Relaxed structures from a DFT study of gaseous AlMe3(NHMe2); name: (dimethylamine)trimethylaluminium

They can include metastable forms and fragments. An ion may have rearranged or come apart. Learned potentials proposed many of the starting structures.

The neutral form of AlMe3(NHMe2) (1 Al, 5 C, 16 H and 1 N atoms, singlet), relaxed in ωB97X-D3(BJ):
23
pbc="F F F"
Al -0.02 0.714 0.569
C -1.157 0.189 2.105
H -1.266 1.036 2.806
H -2.185 -0.09 1.808
H -0.749 -0.65 2.697
C -0.687 2.254 -0.486
H -0.022 2.549 -1.317
H -1.692 2.083 -0.917
H -0.785 3.145 0.161
C 1.939 0.581 0.816
H 2.517 0.699 -0.118
H 2.266 -0.362 1.289
H 2.281 1.391 1.486
C -0.072 -2.146 -0.151
N -0.416 -0.839 -0.738
C 0.221 -0.633 -2.049
H 1.008 -2.167 0.05
H -0.329 -2.976 -0.83
H -0.604 -2.268 0.801
H -1.425 -0.796 -0.858
H -0.108 0.328 -2.465
H -0.024 -1.446 -2.752
H 1.31 -0.596 -1.909

The cation of AlMe3(NHMe2) (1 Al, 5 C, 16 H and 1 N atoms, charge +1, doublet), relaxed in ωB97X-D3(BJ):
23
pbc="F F F"
Al 0.056 0.405 0.668
C -1.286 0.275 2.058
H -1.296 1.175 2.694
H -2.309 0.132 1.672
H -1.061 -0.577 2.723
C -0.703 2.391 -0.336
H -0.007 2.452 -1.179
H -1.743 2.102 -0.522
H -0.502 3.027 0.533
C 1.96 0.75 0.656
H 2.348 1.109 -0.31
H 2.521 -0.166 0.916
H 2.217 1.505 1.416
C -0.116 -2.261 -0.163
N -0.395 -0.917 -0.748
C 0.322 -0.725 -2.036
H 0.952 -2.326 0.09
H -0.36 -3.056 -0.884
H -0.717 -2.399 0.747
H -1.397 -0.873 -0.933
H 0.063 0.252 -2.463
H 0.051 -1.516 -2.751
H 1.403 -0.761 -1.85

The neutral form of AlMe2(NHMe2) (1 Al, 4 C, 13 H and 1 N atoms, doublet), relaxed in ωB97X-D3(BJ):
19
pbc="F F F"
Al -0.937 0.157 0.808
C -2.078 1.076 -0.535
H -1.483 1.728 -1.204
H -2.798 1.737 -0.021
H -2.674 0.402 -1.174
C 0.122 1.391 1.953
H -0.56 2.057 2.509
H 0.757 0.893 2.705
H 0.776 2.051 1.35
C 0.067 -1.385 -1.524
N 0.581 -0.519 -0.448
C 1.68 -1.155 0.301
H -0.399 -2.27 -1.068
H -0.701 -0.842 -2.09
H 0.873 -1.707 -2.204
H 0.931 0.341 -0.865
H 2.07 -0.447 1.044
H 2.494 -1.476 -0.37
H 1.281 -2.031 0.832

The cation of AlMe2(NHMe2) (1 Al, 4 C, 13 H and 1 N atoms, charge +1, singlet), relaxed in ωB97X-D3(BJ):
19
pbc="F F F"
Al -0.111 -0.516 -0.884
C 1.046 0.602 -1.932
H 0.826 0.502 -3.007
H 2.104 0.318 -1.792
H 0.963 1.67 -1.672
C -1.335 -1.979 -1.108
H -2.311 -1.78 -0.634
H -1.518 -2.199 -2.171
H -0.938 -2.901 -0.647
C 1.326 0.322 1.506
N -0.047 0.006 1.019
C -0.976 1.162 1.19
H 1.968 -0.563 1.396
H 1.299 0.623 2.563
H 1.737 1.143 0.905
H -0.412 -0.764 1.58
H -0.617 2.004 0.582
H -1.016 1.475 2.243
H -1.987 0.875 0.864

The anion of AlMe2(NHMe2) (1 Al, 4 C, 13 H and 1 N atoms, charge -1, singlet), relaxed in ωB97X-D3(BJ):
19
pbc="F F F"
Al -1.119 -0.094 1.01
C -1.985 1.068 -0.462
H -1.249 1.664 -1.051
H -2.644 1.804 0.042
H -2.626 0.52 -1.179
C 0.076 1.368 1.848
H -0.595 2.103 2.338
H 0.773 1.015 2.633
H 0.67 1.943 1.1
C 0.069 -1.381 -1.52
N 0.52 -0.574 -0.39
C 1.681 -1.144 0.288
H -0.318 -2.337 -1.131
H -0.759 -0.864 -2.023
H 0.881 -1.58 -2.247
H 0.722 0.373 -0.693
H 2.009 -0.457 1.079
H 2.521 -1.34 -0.408
H 1.374 -2.088 0.767
